Relaxed structures: I4/mmm TiAl3(112) on P-31m CaSb2O6(10-11)

4 cells of TiAl3(112) on 3 of CaSb2O6(10-11), with [1-31] along [11-2-3]; the film is strained by +0.9% and −3.4% in the plane and +0.5% along its normal. The learned potential PET-MAD placed the film on the substrate, for up to three pairs of terminations. DFT then relaxed up to 6 Å on each side of the interface, with the rest of the substrate held and the rest of the film rigid, and the same atoms of each slab alone.

The interface (72 Al, 18 Ca, 108 O, 36 Sb and 24 Ti atoms), relaxed in r2SCAN+rVV10:
258
Lattice="-2.6265 6.7519 0 -13.1323 -6.7519 0 0 0 46.08" pbc="T T F"
O -9.434 -4.774 6.676
O -6.808 1.977 6.676
O -1.555 1.977 6.676
O -11.151 -0.789 6.815
O -5.898 -0.789 6.815
O -3.272 5.963 6.815
Sb -13.202 -5.869 7.403
O -12.186 -4.105 7.432
Sb -10.575 0.883 7.403
Sb -5.322 0.883 7.403
O -9.559 2.647 7.432
O -4.306 2.647 7.432
Ca -12.978 -1.828 7.806
Ca -7.725 -1.828 7.806
Ca -5.099 4.924 7.806
O -14.036 0.292 8.041
O -8.783 0.292 8.041
O -3.53 0.292 8.041
Sb -10.5 -4.675 8.317
Sb -7.874 2.077 8.317
Sb -2.621 2.077 8.317
O -9.805 -2.842 8.742
O -7.179 3.91 8.742
O -1.926 3.91 8.742
O -11.509 1.152 9.107
O -6.256 1.152 9.107
O -1.004 1.152 9.107
O -12.165 -1.734 9.989
O -6.913 -1.734 9.989
O -4.286 5.018 9.989
O -11.237 -4.457 10.173
O -8.61 2.295 10.173
O -3.357 2.295 10.173
Sb -10.501 -2.652 10.6
Sb -5.248 -2.652 10.6
Sb -2.622 4.1 10.6
O -14.797 -0.921 10.888
O -9.544 -0.921 10.888
O -4.291 -0.921 10.888
Ca -13.125 -5.5 11.206
Ca -10.499 1.252 11.206
Ca -5.246 1.252 11.206
O -14.1 -3.347 11.467
O -8.847 -3.347 11.467
O -6.22 3.405 11.467
Sb -13.132 -1.621 11.734
Sb -7.879 -1.621 11.734
Sb -5.253 5.131 11.734
O -12.438 0.207 12.119
O -7.185 0.207 12.119
O -1.933 0.207 12.119
O -11.472 -2.534 12.353
O -6.219 -2.534 12.353
O -3.593 4.218 12.353
O -12.166 -5.418 13.356
O -9.54 1.334 13.356
O -4.287 1.334 13.356
O -13.826 -1.406 13.589
O -8.573 -1.406 13.589
O -3.32 -1.406 13.589
Sb -13.132 0.422 13.975
Sb -7.879 0.422 13.975
Sb -2.627 0.422 13.975
O -9.54 -4.608 14.244
O -6.913 2.144 14.244
O -1.66 2.144 14.244
Ca -10.506 -2.443 14.535
Ca -5.253 -2.443 14.535
Ca -2.626 4.309 14.535
O -11.472 -0.278 14.826
O -6.219 -0.278 14.826
O -0.966 -0.278 14.826
Sb -13.132 -5.308 15.095
Sb -10.506 1.444 15.095
Sb -5.253 1.444 15.095
O -12.438 -3.48 15.481
O -7.185 -3.48 15.481
O -4.559 3.272 15.481
O -14.098 0.531 15.714
O -8.846 0.531 15.714
O -3.593 0.531 15.714
O -14.793 -2.353 16.717
O -9.54 -2.353 16.717
O -6.913 4.399 16.717
O -11.2 1.659 16.951
O -5.947 1.659 16.951
O -0.694 1.659 16.951
Sb -13.132 -3.265 17.336
Sb -7.879 -3.265 17.336
Sb -5.253 3.487 17.336
O -12.166 -1.543 17.605
O -6.913 -1.543 17.605
O -4.287 5.209 17.605
Ca -13.132 0.622 17.897
Ca -7.879 0.622 17.897
Ca -2.626 0.622 17.897
O -11.472 -3.965 18.188
O -8.846 2.787 18.188
O -3.593 2.787 18.188
Sb -10.506 -2.243 18.457
Sb -5.253 -2.243 18.457
Sb -2.626 4.509 18.457
O -15.065 -0.415 18.842
O -9.812 -0.415 18.842
O -4.559 -0.415 18.842
O -14.098 -3.155 19.076
O -8.846 -3.155 19.076
O -6.219 3.596 19.076
O -12.166 0.712 20.079
O -6.913 0.712 20.079
O -1.66 0.712 20.079
O -11.2 -2.028 20.313
O -5.947 -2.028 20.313
O -3.32 4.724 20.313
Sb -10.502 -0.204 20.696
Sb -5.263 -0.205 20.691
Sb -2.627 6.547 20.694
O -12.18 -5.232 21.007
O -9.55 1.523 20.99
O -4.308 1.517 20.968
Ca -5.27 3.682 21.237
Ca -13.135 -3.067 21.274
Ca -7.887 -3.066 21.264
O -3.599 -0.893 21.539
O -14.096 -0.884 21.564
O -8.842 -0.885 21.559
Sb -13.125 0.84 21.824
Sb -7.883 0.842 21.831
Sb -2.641 0.829 21.799
O -9.824 -4.1 22.217
O -7.181 2.646 22.219
O -1.968 2.652 22.157
O -11.471 -0.089 22.437
O -6.236 -0.094 22.429
O -0.993 -0.099 22.418
O -12.211 -3.102 23.445
O -6.94 -3.058 23.386
O -4.359 3.694 23.357
O -3.276 1.015 23.694
O -13.696 0.992 23.752
O -8.492 1.023 23.752
Sb -2.688 2.917 24.004
Sb -10.511 -3.844 24.092
Sb -7.894 2.942 24.072
O -9.759 -2.041 24.28
O -4.483 -2.015 24.273
O -1.881 4.699 24.259
Ca -13.129 -6.564 24.459
Ca -5.302 0.193 24.509
Ca -10.568 0.151 24.56
O -0.992 2.306 24.807
O -8.78 -4.364 24.913
O -6.187 2.412 24.953
Sb -7.918 -2.477 25.134
Sb -5.291 4.263 25.13
Sb -13.27 -2.634 25.178
O -3.563 2.97 25.802
O -11.375 -3.888 25.941
O -8.796 3.054 25.87
O -13.187 -6.462 26.748
O -5.554 -0.349 26.75
O -11.082 -1.163 26.767
Al -10.713 -2.892 27.418
Al -8.767 2.151 27.507
Ti -3.288 3.029 27.716
Ti -11.784 -5.309 27.79
Al -4.198 0.423 27.848
Ti -5.276 -2.044 27.9
Al -12.575 -0.665 27.887
Al -7.034 0.077 27.86
Al -1.448 0.92 27.854
Al -2.199 5.62 27.86
Ti -9.853 -0.308 27.998
Al -11.604 1.823 27.981
Al -13.709 -3.255 28.066
Al -8.065 -2.387 28.101
Al -6.093 2.65 28.052
Al -5.109 5.116 28.075
Ti -12.137 -2.39 30.135
Al -13.121 -4.932 30.186
Al -10.344 -4.468 30.186
Al -9.38 -1.973 30.25
Al -6.551 -1.524 30.213
Al -3.78 -1.113 30.239
Al -13.963 -0.278 30.189
Al -11.195 0.163 30.223
Al -8.344 0.584 30.231
Ti -5.564 1.009 30.19
Al -2.773 1.406 30.213
Ti -10.133 2.671 30.165
Al -7.387 3.117 30.235
Al -4.575 3.514 30.229
Ti -3.619 6.056 30.215
Al -1.813 3.962 30.267
Al -11.673 -4.029 32.507
Al -8.878 -3.601 32.505
Al -13.474 -1.913 32.505
Al -10.687 -1.486 32.51
Ti -7.895 -1.069 32.506
Al -5.107 -0.653 32.507
Al -2.312 -0.225 32.505
Al -15.283 0.202 32.51
Ti -12.492 0.619 32.506
Al -9.703 1.035 32.507
Al -6.908 1.463 32.505
Al -4.121 1.89 32.51
Ti -1.329 2.307 32.506
Al -8.717 3.578 32.51
Ti -5.925 3.995 32.506
Al -3.137 4.411 32.507
Al -11.173 -5.652 34.799
Al -12.981 -3.537 34.804
Ti -10.19 -3.12 34.8
Al -7.401 -2.704 34.801
Al -4.607 -2.276 34.799
Ti -14.786 -1.432 34.8
Al -11.998 -1.016 34.801
Al -9.203 -0.588 34.799
Al -6.415 -0.161 34.804
Ti -3.624 0.256 34.8
Al -0.835 0.672 34.801
Al -11.011 1.527 34.804
Ti -8.22 1.944 34.8
Al -5.431 2.36 34.801
Al -2.637 2.788 34.799
Al -4.445 4.903 34.804
Ti -12.517 -5.166 37.099
Al -9.72 -4.757 37.096
Al -14.316 -3.069 37.096
Al -11.511 -2.643 37.061
Al -8.736 -2.208 37.102
Ti -5.951 -1.79 37.099
Al -3.153 -1.381 37.096
Al -13.333 -0.52 37.102
Ti -10.547 -0.102 37.099
Al -7.75 0.307 37.096
Al -4.945 0.732 37.061
Al -2.17 1.168 37.102
Al -9.541 2.42 37.061
Al -6.766 2.856 37.102
Ti -3.981 3.274 37.099
Al -2.975 5.796 37.061
Ti -8.251 -3.868 39.334
Ti -12.847 -2.18 39.334
Ti -1.685 -0.492 39.334
Ti -6.281 1.196 39.334
Al -11.074 -4.236 39.38
Al -10.128 -1.757 39.384
Al -4.508 -0.86 39.38
Al -14.724 -0.069 39.384
Al -9.104 0.828 39.38
Al -3.562 1.619 39.384
Al -8.158 3.307 39.384
Al -2.538 4.204 39.38
Al -7.392 -1.291 39.454
Al -11.989 0.397 39.454
Al -0.826 2.085 39.454
Al -5.423 3.773 39.454

The strained slab of I4/mmm TiAl3(112) alone (72 Al and 24 Ti atoms), relaxed in r2SCAN+rVV10:
96
Lattice="-2.6265 6.7519 0 -13.1323 -6.7519 0 0 0 25.6" pbc="T T F"
Al -10.734 -2.877 6.947
Al -4.167 0.499 6.948
Al -8.764 2.187 6.947
Al -2.198 5.563 6.947
Ti -11.826 -5.372 7.12
Al -13.62 -3.312 7.063
Al -7.982 -2.412 7.071
Ti -5.26 -1.996 7.12
Al -12.578 -0.723 7.071
Ti -9.857 -0.308 7.12
Al -7.054 0.063 7.064
Al -1.416 0.965 7.071
Al -11.65 1.751 7.064
Al -6.012 2.653 7.071
Ti -3.29 3.068 7.12
Al -5.084 5.127 7.063
Al -10.353 -4.482 9.346
Ti -12.153 -2.381 9.337
Al -9.37 -1.958 9.335
Al -3.787 -1.106 9.346
Al -13.966 -0.27 9.335
Al -8.383 0.582 9.346
Ti -5.587 0.995 9.336
Al -2.804 1.418 9.335
Ti -10.184 2.683 9.337
Al -7.4 3.106 9.335
Al -1.818 3.958 9.346
Ti -3.618 6.059 9.337
Al -13.158 -4.904 9.381
Al -6.591 -1.528 9.381
Al -11.188 0.16 9.381
Al -4.622 3.536 9.381
Al -8.894 -3.591 11.65
Al -13.49 -1.903 11.65
Al -2.328 -0.215 11.65
Al -6.924 1.473 11.65
Al -11.688 -4.019 11.652
Al -10.702 -1.476 11.655
Ti -7.911 -1.059 11.652
Al -5.122 -0.643 11.652
Al -15.299 0.212 11.655
Ti -12.507 0.629 11.652
Al -9.718 1.045 11.652
Al -4.136 1.9 11.655
Ti -1.345 2.317 11.652
Al -8.732 3.588 11.655
Ti -5.941 4.005 11.652
Al -3.152 4.42 11.652
Al -11.188 -5.642 13.944
Al -12.997 -3.527 13.949
Ti -10.205 -3.11 13.946
Al -7.417 -2.695 13.946
Al -4.622 -2.266 13.944
Ti -14.802 -1.422 13.946
Al -12.013 -1.006 13.946
Al -9.218 -0.578 13.944
Al -6.431 -0.151 13.949
Ti -3.639 0.266 13.946
Al -0.851 0.681 13.946
Al -11.027 1.537 13.949
Ti -8.235 1.954 13.946
Al -5.447 2.369 13.946
Al -2.652 2.798 13.944
Al -4.461 4.913 13.949
Ti -12.533 -5.156 16.244
Al -9.735 -4.747 16.241
Al -14.331 -3.059 16.241
Al -11.527 -2.634 16.206
Al -8.752 -2.198 16.248
Ti -5.967 -1.78 16.244
Al -3.169 -1.371 16.241
Al -13.348 -0.51 16.248
Ti -10.563 -0.092 16.244
Al -7.765 0.317 16.241
Al -4.96 0.742 16.206
Al -2.186 1.178 16.248
Al -9.557 2.43 16.206
Al -6.782 2.866 16.248
Ti -3.997 3.284 16.244
Al -2.991 5.806 16.206
Al -11.09 -4.226 18.526
Ti -8.267 -3.858 18.48
Ti -12.863 -2.17 18.48
Al -10.144 -1.747 18.529
Al -4.524 -0.85 18.526
Ti -1.7 -0.482 18.48
Al -14.74 -0.059 18.529
Al -9.12 0.838 18.526
Ti -6.297 1.206 18.48
Al -3.578 1.629 18.529
Al -8.174 3.317 18.529
Al -2.554 4.214 18.526
Al -7.408 -1.281 18.599
Al -12.004 0.407 18.599
Al -0.842 2.095 18.599
Al -5.438 3.783 18.599
